Relaxed structures from a DFT study of an interstitial O2 molecule in amorphous Ga2O3

They can include metastable forms and reference structures, such as a clean host or a free molecule. Learned potentials proposed many of the starting structures, and made any amorphous part.

A periodic cell (Ga72O110, net moment 2 μB), relaxed in r2SCAN:
182
Lattice="12.8044 0 0 0 12.8044 0 0 0 12.8044" pbc="T T T"
O 8.509 9.349 0.045
O 0.141 11.798 0.032
Ga 8.003 1.915 0.208
O 10.274 12.155 0.218
O 6.24 1.319 0.272
Ga 2.865 7.659 0.317
O 11.499 2.178 0.367
O 5.367 11.083 0.404
Ga 1.874 12.681 0.447
O 11.741 8.758 0.651
Ga 11.711 0.364 0.751
O 3.694 2.51 0.791
O 4.319 6.385 0.828
Ga 8.745 11.139 0.764
Ga 9.907 8.593 1.046
Ga 7.261 5.041 1.126
O 3.999 8.941 1.109
Ga 12.555 7.177 1.2
O 2.554 11.075 1.231
O 1.512 7.472 1.53
Ga 5.327 2.305 1.613
O 0.965 3.378 1.705
O 6.839 6.694 1.824
O 8.498 1.702 1.981
O 5.896 4.067 1.992
Ga 5.111 7.657 1.978
O 7.446 11.78 2.034
O 2.005 0.735 2.095
Ga 5.93 10.755 2.139
O 0.399 10.191 2.189
O 9.668 10.177 2.158
O 8.845 4.689 2.298
O 11.713 5.784 2.257
Ga 2.445 2.497 2.475
O 12.142 0.433 2.561
O 6.342 9.033 2.619
O 9.48 7.628 2.701
Ga 0.317 4.673 2.771
O 12.293 10.669 2.817
Ga 2.981 10.61 2.907
Ga 7.673 7.808 2.99
O 5.716 1.219 3.052
Ga 8.998 3.064 3.131
Ga 10.059 5.916 3.061
Ga 7.573 0.487 3.192
Ga 4.693 4.899 3.201
O 4.626 11.377 3.303
O 3.548 3.562 3.383
O 1.616 5.795 3.495
Ga 1.597 7.661 3.456
O 4.624 6.75 3.613
O 12.614 8.048 3.557
Ga 0.949 0.327 3.67
O 2.95 8.922 3.71
O 9.373 12.605 3.761
Ga 10.945 0.724 3.937
Ga 9.525 10.754 3.865
O 10.466 2.503 4.141
O 1.847 11.521 4.096
O 1.862 1.751 4.408
O 7.788 2.398 4.446
O 0.143 3.869 4.379
Ga 4.972 12.799 4.502
O 10.013 5.207 4.739
O 7.427 7.241 4.739
O 5.772 4.455 4.763
O 6.796 12.514 4.753
Ga 12.097 9.118 4.893
O 8.174 10.157 5.038
O 12.319 0.231 5.082
Ga 3.917 8.034 5.13
O 10.9 10.546 5.068
Ga 6.054 2.716 5.297
Ga 1.193 5.546 5.289
Ga 11.479 3.799 5.482
O 5.489 9.246 5.517
O 4.74 1.502 5.604
Ga 6.261 5.995 5.57
O 2.045 7.252 5.585
Ga 7.24 8.758 5.815
Ga 2.082 10.892 5.812
Ga 1.575 2.665 5.961
O 10.796 8.241 5.987
O 0.698 9.57 5.982
Ga 8.729 2.118 6.065
O 12.341 5.546 6.121
Ga 7.721 11.718 6.132
O 3.925 11.909 6.081
O 2.208 4.431 6.318
O 4.825 6.825 6.338
Ga 9.13 5.147 6.357
O 8.929 0.372 6.47
O 3.159 9.449 6.511
O 9.88 3.442 6.589
O 12.619 2.771 6.691
Ga 12.328 12.434 6.804
O 7.128 2.704 6.897
O 7.471 5.612 6.907
Ga 10.405 9.835 6.925
Ga 4.829 10.293 6.925
Ga 11.522 6.894 6.974
O 1.316 12.013 7.103
Ga 3.942 0.668 7.233
Ga 1.618 8.368 7.238
O 6.289 11.39 7.338
O 2.572 1.916 7.392
O 7.736 8.307 7.528
O 8.907 10.901 7.502
O 10.094 5.998 7.683
O 11.71 10.93 7.658
O 11.196 0.693 7.862
Ga 2.545 5.198 7.979
O 12.771 7.698 8.017
Ga 4.623 7.334 8.099
O 2.814 7.003 8.223
Ga 9.539 12.647 8.238
O 5.368 0.941 8.41
Ga 11.986 2.312 8.367
O 3.933 4.056 8.455
O 5.029 9.063 8.486
Ga 6.821 2.056 8.593
Ga 7.618 6.68 8.619
O 10.324 9.148 8.755
Ga 1.736 11.318 8.819
O 1.81 9.459 8.917
O 3.247 12.361 8.892
O 7.944 0.58 9.014
Ga 8.455 9.454 8.954
Ga 2.314 2.724 9.093
O 5.769 6.273 9.108
Ga 6.492 12.144 9.075
O 1.437 4.432 9.245
O 0.696 1.76 9.318
O 10.731 3.255 9.288
Ga 10.197 4.998 9.292
O 8.373 5.205 9.471
Ga 11.455 10.664 9.506
Ga 5.24 4.497 9.591
Ga 12.245 7.798 9.81
O 7.058 10.45 9.792
O 6.641 3.326 9.909
O 0.322 11.737 9.929
O 9.933 11.688 9.87
O 8.186 7.891 9.997
O 11.139 6.351 10.161
Ga 5.578 9.402 10.293
Ga 3.818 0.325 10.472
O 3.414 2.162 10.525
O 1.004 7.07 10.466
Ga 2.379 8.517 10.473
Ga 0.248 0.612 10.705
O 5.55 12.541 10.656
O 11.282 0.964 10.819
O 12.03 9.414 10.763
O 3.901 9.871 10.854
Ga 0.825 5.242 10.957
Ga 7.862 4.429 11.103
Ga 9.652 -0.001 11.339
O 12.38 3.8 11.312
O 4.709 4.693 11.347
Ga 10.774 2.739 11.351
O 3.414 7.219 11.37
O 9.778 4.411 11.483
O 9.054 1.765 11.553
O 6.033 8.192 11.619
Ga 7.901 7.778 11.836
Ga 5.122 6.494 11.909
O 3.088 12.266 11.908
Ga 3.503 3.419 11.999
Ga 10.744 5.914 11.958
O 7.067 5.954 12.046
O 1.912 4.267 12.13
O 7.996 12.114 12.123
O 1.118 1.32 12.2
O 1.751 9.237 12.152
Ga 6.226 12.428 12.342
Ga 0.051 9.953 12.385
O 12.452 6.055 12.559
Ga 3.639 10.467 12.614
O 9.527 7.04 12.738
Ga 0.445 3.01 12.755
O 7.553 3.65 12.759

A periodic cell (Ga72O110, net moment 2 μB), relaxed in HSE06:
182
Lattice="12.8044 0 0 0 12.8044 0 0 0 12.8044" pbc="T T T"
O 8.516 9.339 0.039
O 0.139 11.782 0.045
Ga 8.008 1.931 0.222
O 10.273 12.151 0.225
O 6.256 1.321 0.28
Ga 2.869 7.671 0.32
O 11.511 2.162 0.367
O 5.378 11.098 0.412
Ga 1.869 12.669 0.448
O 11.74 8.751 0.646
Ga 11.713 0.353 0.758
O 3.706 2.509 0.78
O 4.321 6.396 0.822
Ga 8.745 11.125 0.763
Ga 9.905 8.583 1.04
Ga 7.262 5.036 1.135
O 4.008 8.942 1.107
Ga 12.561 7.17 1.174
O 2.568 11.075 1.24
O 1.512 7.46 1.525
Ga 5.327 2.302 1.619
O 0.969 3.389 1.7
O 6.833 6.682 1.83
O 8.493 1.708 1.995
O 5.904 4.06 1.999
Ga 5.109 7.652 1.981
O 7.452 11.769 2.034
O 1.992 0.739 2.089
Ga 5.934 10.751 2.143
O 0.401 10.194 2.206
O 9.645 10.158 2.163
O 8.851 4.679 2.304
O 11.725 5.794 2.251
Ga 2.439 2.497 2.464
O 12.138 0.425 2.569
O 6.347 9.027 2.605
O 9.47 7.607 2.68
Ga 0.322 4.678 2.771
O 12.274 10.647 2.783
Ga 2.986 10.618 2.919
O 5.721 1.199 3.04
Ga 10.069 5.908 3.05
Ga 7.671 7.798 2.984
Ga 8.993 3.062 3.149
Ga 7.574 0.475 3.184
Ga 4.7 4.891 3.208
O 4.634 11.374 3.309
O 3.567 3.543 3.354
Ga 1.595 7.661 3.449
O 1.612 5.799 3.502
O 4.619 6.742 3.605
O 12.624 8.056 3.579
Ga 0.946 0.331 3.672
O 2.948 8.921 3.705
O 9.377 12.6 3.764
Ga 10.945 0.723 3.942
Ga 9.52 10.752 3.865
O 10.462 2.497 4.144
O 1.85 11.528 4.105
O 1.84 1.766 4.401
O 0.131 3.887 4.377
Ga 4.987 -0.001 4.5
O 7.781 2.42 4.464
O 10.02 5.214 4.732
O 7.415 7.253 4.733
O 5.761 4.46 4.78
O 6.805 12.518 4.751
Ga 12.102 9.111 4.917
O 8.172 10.165 5.045
O 12.314 0.22 5.085
Ga 3.908 8.038 5.131
O 10.894 10.527 5.061
Ga 6.056 2.729 5.322
Ga 1.189 5.556 5.292
Ga 11.477 3.807 5.481
O 5.482 9.25 5.518
O 4.753 1.5 5.602
Ga 6.264 6.003 5.57
O 2.05 7.256 5.587
Ga 7.232 8.767 5.808
Ga 2.079 10.894 5.82
Ga 1.569 2.67 5.961
O 10.806 8.245 6.011
O 0.704 9.569 5.997
Ga 8.72 2.129 6.074
O 12.341 5.558 6.121
Ga 7.721 11.728 6.137
O 3.926 11.915 6.089
O 2.193 4.434 6.32
O 4.833 6.84 6.329
Ga 9.143 5.16 6.35
O 8.916 0.387 6.481
O 3.159 9.455 6.509
O 9.876 3.452 6.576
O 12.615 2.777 6.688
Ga 12.325 12.434 6.809
O 7.124 2.709 6.914
O 7.486 5.626 6.892
Ga 10.395 9.845 6.924
Ga 4.828 10.298 6.921
Ga 11.529 6.897 6.989
O 1.309 12.003 7.112
Ga 3.943 0.67 7.232
Ga 1.626 8.369 7.245
O 6.286 11.394 7.337
O 2.574 1.918 7.386
O 7.722 8.312 7.52
O 8.902 10.916 7.497
O 10.106 5.992 7.682
O 11.699 10.935 7.657
O 11.193 0.695 7.858
Ga 2.548 5.189 7.98
O 12.777 7.702 8.029
Ga 4.621 7.338 8.089
O 2.819 6.992 8.209
Ga 9.535 12.652 8.241
O 5.366 0.939 8.409
Ga 11.982 2.312 8.359
O 3.936 4.057 8.456
O 5.016 9.065 8.487
Ga 6.814 2.055 8.604
Ga 7.614 6.682 8.613
O 10.297 9.171 8.751
Ga 1.73 11.316 8.827
O 1.826 9.457 8.927
Ga 8.437 9.456 8.941
O 3.232 12.368 8.904
O 7.936 0.582 9.014
Ga 2.311 2.714 9.092
O 5.769 6.272 9.085
Ga 6.489 12.147 9.074
O 1.447 4.421 9.246
O 0.689 1.759 9.31
O 10.742 3.262 9.284
Ga 10.196 4.995 9.29
O 8.377 5.217 9.472
Ga 11.437 10.655 9.5
Ga 5.239 4.507 9.587
Ga 12.274 7.78 9.823
O 7.043 10.449 9.78
O 6.643 3.343 9.901
O 0.314 11.734 9.929
O 9.938 11.705 9.87
O 8.175 7.895 9.985
O 11.143 6.35 10.151
Ga 5.571 9.399 10.289
Ga 3.816 0.321 10.479
O 3.41 2.157 10.522
O 1.023 7.048 10.47
Ga 2.385 8.526 10.487
Ga 0.238 0.612 10.693
O 12.037 9.405 10.747
O 5.553 12.552 10.659
O 11.277 0.967 10.823
O 3.905 9.873 10.874
Ga 0.829 5.221 10.956
Ga 7.862 4.442 11.102
O 12.379 3.792 11.323
O 4.701 4.702 11.337
Ga 10.777 2.735 11.354
O 3.42 7.234 11.377
Ga 9.654 12.801 11.351
O 9.78 4.408 11.469
O 9.063 1.758 11.579
O 6.037 8.184 11.601
Ga 7.902 7.778 11.823
Ga 10.74 5.913 11.942
Ga 5.121 6.498 11.912
O 3.098 12.268 11.921
Ga 3.508 3.415 11.991
O 7.065 5.956 12.046
O 1.911 4.243 12.121
O 8.001 12.097 12.123
O 1.109 1.301 12.193
O 1.738 9.226 12.156
Ga 6.239 12.435 12.34
Ga 0.045 9.947 12.374
O 12.444 6.053 12.542
Ga 3.661 10.479 12.629
O 9.53 7.042 12.716
Ga 0.447 2.991 12.755
O 7.565 3.662 12.758

A periodic cell (Ga72O110, charge -1, net moment 1 μB), relaxed in r2SCAN:
182
Lattice="12.8044 0 0 0 12.8044 0 0 0 12.8044" pbc="T T T"
O 8.52 9.335 0.059
O 0.161 11.792 0.061
O 6.188 1.304 0.247
Ga 7.96 1.885 0.205
O 10.283 12.082 0.183
O 11.619 1.977 0.288
Ga 2.918 7.593 0.268
O 5.338 11.064 0.449
Ga 1.877 12.668 0.481
O 11.78 8.869 0.657
O 3.659 2.489 0.829
O 4.335 6.353 0.795
Ga 8.737 11.112 0.77
Ga 11.701 0.216 0.851
Ga 9.94 8.593 1.056
O 4.013 8.899 1.072
Ga 7.207 4.986 1.19
Ga 12.598 7.307 1.188
O 2.453 11.004 1.274
O 1.578 7.45 1.468
Ga 5.293 2.246 1.628
O 0.996 3.442 1.726
O 6.793 6.687 1.77
O 8.415 1.645 1.98
O 5.821 4.016 2.016
O 11.169 4.23 1.976
Ga 5.086 7.62 1.996
O 1.922 0.743 2.117
O 9.729 10.178 2.146
O 7.437 11.719 2.052
Ga 5.906 10.715 2.182
O 10.807 2.979 2.255
Ga 2.386 2.51 2.549
O 8.617 4.725 2.478
O 11.878 6.343 2.612
O 12.065 0.214 2.667
Ga 0.199 4.761 2.733
O 9.447 7.583 2.651
O 6.322 8.994 2.657
Ga 2.93 10.576 2.944
O 5.667 1.123 3.03
Ga 10.1 5.844 2.97
Ga 7.659 7.742 2.964
Ga 9.007 3.014 3.112
Ga 7.547 0.448 3.208
Ga 4.678 4.838 3.275
O 0.142 8.73 3.342
O 4.583 11.349 3.324
Ga 1.644 7.708 3.378
O 3.487 3.552 3.482
O 1.582 5.861 3.501
O 4.643 6.691 3.633
Ga 0.921 0.275 3.704
O 3.073 8.872 3.691
Ga 9.544 10.713 3.849
O 9.331 12.552 3.783
Ga 10.921 0.596 4.086
O 1.802 11.468 4.138
O 1.834 1.725 4.43
O 7.757 2.339 4.426
O 0.11 3.918 4.364
O 10.308 2.297 4.528
Ga 4.966 12.784 4.509
O 10.07 5.165 4.707
O 7.441 7.208 4.732
O 5.77 4.42 4.825
O 6.778 12.439 4.752
Ga 12.251 9.308 4.857
O 10.959 10.643 5.03
O 8.24 10.124 5.064
O 12.375 0.234 5.165
Ga 3.93 8.021 5.165
Ga 1.203 5.557 5.279
Ga 6.129 2.694 5.37
Ga 11.509 3.828 5.55
O 5.53 9.23 5.533
O 4.789 1.49 5.63
Ga 6.276 5.978 5.582
O 2.047 7.269 5.635
Ga 7.276 8.731 5.802
O 10.951 8.32 5.902
Ga 2.139 10.925 5.879
Ga 8.899 2.138 5.979
Ga 1.615 2.668 5.981
O 0.746 9.636 6.105
Ga 7.754 11.718 6.133
O 3.937 11.911 6.11
O 12.381 5.568 6.18
O 2.228 4.444 6.317
Ga 9.168 5.199 6.317
O 4.844 6.811 6.362
O 8.932 0.379 6.496
O 3.213 9.444 6.53
O 12.672 2.793 6.729
O 9.921 3.537 6.705
O 7.251 2.698 6.898
O 7.506 5.616 6.911
Ga 10.456 9.867 6.883
Ga 4.884 10.269 6.946
Ga 12.393 12.478 6.888
Ga 11.57 6.969 6.952
O 1.371 12.05 7.174
Ga 3.997 0.678 7.262
Ga 1.656 8.37 7.267
O 2.62 1.922 7.409
O 6.318 11.39 7.353
O 7.763 8.298 7.522
O 8.941 10.897 7.495
O 10.1 6.118 7.653
O 11.717 10.974 7.677
O 11.207 0.738 7.869
Ga 2.556 5.196 7.99
Ga 4.66 7.311 8.131
O 0.011 7.694 8.061
Ga 9.569 12.645 8.242
O 2.846 6.997 8.268
O 5.441 0.953 8.414
Ga 12.024 2.334 8.401
O 3.948 4.06 8.484
O 5.07 9.043 8.508
Ga 6.917 2.056 8.579
Ga 7.667 6.67 8.624
O 10.36 9.136 8.706
O 1.856 9.466 8.938
Ga 8.489 9.453 8.929
Ga 1.776 11.328 8.877
O 3.286 12.375 8.941
O 7.994 0.569 9.062
Ga 2.355 2.718 9.12
O 5.818 6.246 9.12
Ga 6.521 12.151 9.094
Ga 10.25 5.038 9.202
O 0.733 1.754 9.336
O 10.803 3.314 9.328
O 1.447 4.419 9.256
O 8.451 5.214 9.499
Ga 11.467 10.635 9.508
Ga 5.281 4.468 9.607
Ga 12.289 7.767 9.847
O 7.097 10.449 9.793
O 6.708 3.326 9.901
O 9.947 11.66 9.877
O 8.232 7.897 9.989
O 0.343 11.733 9.967
O 11.205 6.296 10.188
Ga 5.617 9.408 10.312
Ga 3.834 0.314 10.537
O 3.471 2.157 10.544
O 1.029 7.046 10.549
Ga 2.437 8.521 10.469
Ga 0.247 0.621 10.734
O 11.271 0.975 10.72
O 5.564 12.513 10.673
O 12.059 9.397 10.759
O 3.94 9.878 10.869
Ga 0.846 5.208 10.977
Ga 7.916 4.423 11.133
O 3.478 7.205 11.318
Ga 9.663 12.795 11.336
Ga 10.797 2.724 11.353
O 12.399 3.791 11.4
O 4.754 4.667 11.361
O 9.079 1.75 11.597
O 9.789 4.357 11.6
O 6.08 8.188 11.618
Ga 7.946 7.766 11.832
Ga 5.189 6.48 11.899
Ga 3.543 3.406 12.031
O 7.111 5.948 12.023
Ga 10.774 5.857 11.991
O 3.126 12.242 11.98
O 1.952 4.25 12.127
O 1.789 9.262 12.12
O 1.221 1.313 12.163
O 7.989 12.131 12.156
Ga 0.09 9.973 12.383
Ga 6.208 12.388 12.373
O 12.435 6.024 12.692
O 9.59 7.064 12.703
Ga 3.61 10.424 12.653
Ga 0.51 2.965 12.797
O 7.512 3.632 12.78

A periodic cell (Ga72O110, charge -1, net moment 1 μB), relaxed in HSE06:
182
Lattice="12.8044 0 0 0 12.8044 0 0 0 12.8044" pbc="T T T"
O 8.528 9.327 0.057
O 0.161 11.776 0.079
Ga 7.971 1.908 0.226
O 10.284 12.089 0.192
O 6.212 1.308 0.258
O 11.648 1.966 0.263
Ga 2.922 7.612 0.27
O 5.353 11.079 0.453
Ga 1.875 12.659 0.475
O 11.78 8.854 0.655
Ga 11.708 0.222 0.848
O 3.676 2.488 0.817
O 4.337 6.368 0.786
Ga 8.745 11.102 0.767
Ga 9.94 8.585 1.051
O 4.021 8.905 1.077
Ga 7.208 4.982 1.208
Ga 12.602 7.292 1.173
O 2.471 11.008 1.278
O 1.578 7.442 1.466
Ga 5.295 2.241 1.634
O 0.998 3.45 1.714
O 6.791 6.68 1.771
O 8.401 1.662 2.006
O 5.828 4.009 2.027
O 11.146 4.183 1.987
Ga 5.086 7.616 1.997
O 1.911 0.746 2.107
O 7.447 11.71 2.05
O 9.72 10.165 2.15
Ga 5.913 10.713 2.181
O 10.763 2.983 2.279
Ga 2.377 2.507 2.538
O 8.619 4.727 2.494
O 11.874 6.303 2.576
O 9.441 7.571 2.64
O 6.328 8.989 2.643
O 12.063 0.228 2.668
Ga 0.214 4.758 2.735
Ga 2.94 10.583 2.949
O 5.671 1.106 3.022
Ga 10.1 5.847 2.981
Ga 7.656 7.736 2.959
Ga 7.546 0.433 3.199
Ga 8.975 3.021 3.152
Ga 4.681 4.83 3.283
O 4.594 11.346 3.328
Ga 1.641 7.71 3.37
O 0.123 8.697 3.362
O 3.5 3.536 3.454
O 1.573 5.867 3.511
O 4.636 6.684 3.622
Ga 0.916 0.276 3.7
O 3.064 8.874 3.691
Ga 9.544 10.713 3.85
O 9.334 12.549 3.785
Ga 10.918 0.603 4.084
O 1.813 11.477 4.141
O 1.808 1.738 4.42
O 0.093 3.927 4.361
O 10.29 2.289 4.537
O 7.742 2.36 4.457
Ga 4.981 12.785 4.51
O 10.069 5.172 4.712
O 7.428 7.22 4.727
O 6.787 12.441 4.75
O 5.756 4.426 4.843
Ga 12.249 9.299 4.871
O 10.952 10.625 5.031
O 8.238 10.129 5.068
O 12.366 0.217 5.16
Ga 3.92 8.03 5.168
Ga 1.203 5.569 5.287
Ga 6.125 2.708 5.404
O 5.525 9.234 5.536
O 4.799 1.486 5.632
Ga 11.508 3.837 5.556
Ga 6.276 5.986 5.583
O 2.053 7.273 5.639
Ga 7.27 8.739 5.797
O 10.958 8.321 5.924
Ga 2.138 10.926 5.88
Ga 8.893 2.14 5.991
Ga 1.607 2.668 5.979
O 0.753 9.633 6.104
Ga 7.754 11.724 6.137
O 3.939 11.915 6.117
O 12.38 5.578 6.175
O 2.215 4.442 6.317
Ga 9.177 5.205 6.325
O 4.85 6.829 6.352
O 8.915 0.388 6.51
O 3.213 9.45 6.528
O 12.666 2.796 6.725
O 9.918 3.542 6.698
O 7.247 2.705 6.922
O 7.516 5.632 6.899
Ga 10.45 9.869 6.888
Ga 4.884 10.273 6.944
Ga 12.387 12.467 6.884
Ga 11.576 6.97 6.966
O 1.363 12.039 7.176
Ga 3.999 0.679 7.262
Ga 1.661 8.371 7.271
O 2.622 1.923 7.403
O 6.317 11.393 7.353
O 7.753 8.302 7.516
O 8.94 10.905 7.492
O 10.113 6.108 7.656
O 11.716 10.968 7.678
O 11.203 0.73 7.858
Ga 2.572 5.183 7.987
Ga 4.658 7.317 8.12
O 0.015 7.701 8.068
Ga 9.565 12.647 8.247
O 2.853 6.984 8.25
O 5.441 0.949 8.413
Ga 12.014 2.326 8.393
O 3.966 4.059 8.472
O 5.057 9.046 8.509
Ga 6.911 2.055 8.596
Ga 7.661 6.675 8.621
O 10.339 9.153 8.707
O 1.871 9.465 8.943
Ga 8.475 9.455 8.92
Ga 1.769 11.327 8.88
O 3.271 12.381 8.951
O 7.988 0.57 9.066
Ga 2.35 2.704 9.116
O 5.816 6.25 9.1
Ga 6.521 12.154 9.094
Ga 10.248 5.036 9.211
O 0.724 1.75 9.322
O 10.812 3.319 9.319
O 1.472 4.408 9.256
O 8.45 5.225 9.496
Ga 11.454 10.628 9.508
Ga 5.285 4.479 9.602
O 7.083 10.448 9.78
O 6.712 3.341 9.902
Ga 12.313 7.756 9.857
O 9.95 11.67 9.878
O 8.219 7.904 9.98
O 0.337 11.732 9.967
O 11.201 6.307 10.179
Ga 5.611 9.405 10.308
Ga 3.833 0.31 10.541
O 3.47 2.153 10.535
O 1.044 7.026 10.545
Ga 2.443 8.534 10.482
Ga 0.234 0.623 10.72
O 11.261 0.978 10.7
O 5.568 12.525 10.675
O 12.069 9.392 10.75
O 3.944 9.88 10.886
Ga 0.857 5.191 10.973
Ga 7.918 4.439 11.132
O 3.483 7.223 11.323
Ga 9.666 12.794 11.345
Ga 10.809 2.718 11.358
O 12.406 3.789 11.392
O 4.745 4.676 11.35
O 9.092 1.745 11.631
O 9.797 4.36 11.574
O 6.082 8.187 11.606
Ga 7.946 7.767 11.822
Ga 5.187 6.486 11.899
Ga 3.549 3.401 12.021
Ga 10.772 5.864 11.973
O 7.106 5.955 12.013
O 3.14 12.244 11.99
O 1.226 1.293 12.143
O 1.954 4.229 12.12
O 1.78 9.251 12.127
O 7.997 12.11 12.15
Ga 0.086 9.965 12.384
Ga 6.225 12.397 12.37
O 12.429 6.026 12.672
O 9.589 7.064 12.69
Ga 3.633 10.438 12.664
Ga 0.514 2.947 12.784
O 7.535 3.652 12.787

A periodic cell (Ga72O110, charge -2), relaxed in r2SCAN:
182
Lattice="12.8044 0 0 0 12.8044 0 0 0 12.8044" pbc="T T T"
O 10.344 11.904 0.04
Ga 0.504 2.845 0.07
O 7.547 3.536 0.107
O 8.577 9.229 0.077
O 0.132 11.662 0.064
Ga 8.11 1.824 0.253
O 11.589 1.936 0.3
Ga 2.941 7.546 0.285
O 6.389 1.137 0.461
O 5.364 11.005 0.471
Ga 1.823 12.52 0.493
O 11.881 8.639 0.663
Ga 8.802 11.007 0.704
Ga 11.607 0.171 0.848
O 3.878 2.493 0.786
O 4.402 6.321 0.834
Ga 10.05 8.514 0.997
Ga 7.221 5.035 1.147
Ga 12.593 6.944 1.066
O 4.021 8.834 1.116
O 2.429 10.852 1.275
O 1.566 7.211 1.445
O 9.239 1.08 1.621
Ga 5.514 2.265 1.735
O 6.914 6.766 1.692
O 0.977 3.13 1.831
Ga 5.185 7.611 1.996
O 7.51 11.65 2.01
O 1.922 0.603 2.1
O 5.814 4.142 2.08
O 9.796 10.151 2.137
Ga 5.922 10.719 2.225
O 11.938 5.731 2.306
O 8.76 4.78 2.353
Ga 2.763 2.233 2.537
O 12.037 0.216 2.65
O 9.845 2.042 2.563
O 9.6 7.538 2.591
O 6.398 9.01 2.648
O 7.165 2.001 2.831
Ga 7.801 7.806 2.882
Ga 1.021 4.519 2.986
Ga 10.241 5.81 2.97
Ga 2.969 10.665 2.975
Ga 7.82 0.296 3.11
O 4.477 1.448 3.064
O 2.976 4.022 3.15
Ga 1.579 7.837 3.226
Ga 8.503 3.208 3.258
Ga 4.558 4.872 3.251
O 12.784 8.637 3.345
O 4.621 11.404 3.324
Ga 0.912 0.326 3.693
O 4.794 6.707 3.656
O 3.006 8.905 3.736
O 1.511 6.117 3.809
Ga 9.654 10.745 3.831
Ga 10.916 0.891 3.997
O 9.398 12.585 3.961
O 1.761 11.484 4.122
Ga 4.861 0.27 4.471
O 1.954 1.716 4.452
O 0.348 3.937 4.618
O 7.523 7.281 4.647
O 6.713 12.624 4.574
O 10.212 5.256 4.717
O 5.486 4.505 4.904
Ga 12.295 9.357 4.883
O 8.204 10.247 4.947
O 10.499 2.414 4.966
O 8.013 3.426 5.011
O 11.018 10.703 5.043
O 12.383 0.33 5.115
Ga 6.106 6.175 5.346
Ga 3.799 8.22 5.315
O 5.555 9.301 5.516
Ga 1.189 5.771 5.589
Ga 11.584 3.901 5.679
Ga 7.321 8.808 5.716
O 5.074 1.717 5.782
Ga 6.238 3.095 5.804
Ga 1.567 2.788 5.934
O 10.931 8.386 5.857
Ga 2.213 11.164 5.887
O 3.855 12.281 5.949
O 2.076 7.405 5.973
Ga 7.675 11.871 6.005
Ga 8.985 5.24 6.087
O 0.801 9.774 6.072
Ga 9.044 2.346 6.257
O 4.787 6.966 6.347
O 2.255 4.542 6.428
O 12.317 5.642 6.375
O 8.72 0.561 6.56
O 3.267 9.714 6.564
O 7.341 5.689 6.734
Ga 10.418 9.937 6.832
Ga 12.348 12.467 6.799
O 12.706 2.856 6.89
O 9.976 3.852 6.982
Ga 11.374 7.062 7.016
Ga 5.001 10.195 7.044
Ga 4.098 0.886 7.211
O 1.325 12.123 7.22
O 7.369 2.855 7.272
Ga 1.51 8.548 7.335
O 6.265 11.494 7.296
O 2.636 2.008 7.408
O 7.74 8.365 7.45
O 8.894 10.98 7.358
O 9.787 6.298 7.553
O 11.725 10.966 7.658
O 11.11 0.721 7.764
Ga 2.794 5.117 8.11
O 12.685 7.833 8.057
Ga 4.761 7.237 8.165
Ga 9.503 12.617 8.203
O 4.324 4.104 8.279
O 5.438 0.96 8.513
Ga 12.003 2.204 8.466
Ga 7.816 6.637 8.506
O 3.006 6.918 8.529
O 5.114 9.001 8.531
O 10.284 9.157 8.608
Ga 6.944 2.002 8.801
Ga 10.159 4.824 8.818
Ga 8.45 9.451 8.879
Ga 1.759 11.34 8.891
O 1.879 9.454 8.953
O 3.274 12.347 8.989
Ga 6.471 12.137 9.109
O 7.987 0.483 9.174
Ga 2.257 2.529 9.161
O 5.982 6.271 9.152
O 0.7 1.549 9.349
O 10.784 3.191 9.386
O 1.691 4.296 9.366
O 8.474 5.128 9.49
Ga 11.453 10.538 9.48
Ga 5.436 4.494 9.605
O 7.061 10.43 9.745
O 9.926 11.578 9.805
O 11.172 6.115 9.911
Ga 12.296 7.612 9.857
O 8.254 7.881 9.933
O 0.316 11.597 10.013
O 6.735 3.255 10.125
Ga 5.643 9.337 10.337
O 1.078 6.909 10.419
Ga 2.468 8.34 10.403
Ga 3.811 0.261 10.588
O 3.448 2.11 10.556
O 11.257 0.873 10.695
O 12.003 9.257 10.744
O 5.561 12.505 10.73
Ga 0.212 0.472 10.812
O 3.968 9.774 10.896
Ga 0.896 5.08 11.008
Ga 7.987 4.307 11.175
O 4.738 4.665 11.309
Ga 9.636 12.708 11.261
Ga 10.832 2.634 11.369
O 12.501 3.602 11.355
O 3.505 7.125 11.371
O 9.06 1.675 11.528
O 6.137 8.112 11.632
O 9.8 4.225 11.714
Ga 10.729 5.782 11.716
Ga 8.001 7.686 11.777
Ga 5.21 6.421 11.914
Ga 3.565 3.394 12.035
O 7.152 5.839 12.039
O 3.116 12.138 12.008
O 1.788 9.09 12.092
O 8.008 11.978 12.097
O 1.215 1.194 12.191
O 1.968 4.222 12.272
O 12.424 5.981 12.351
Ga 0.101 9.83 12.36
Ga 6.257 12.323 12.399
O 9.657 7.015 12.552
Ga 3.643 10.349 12.666
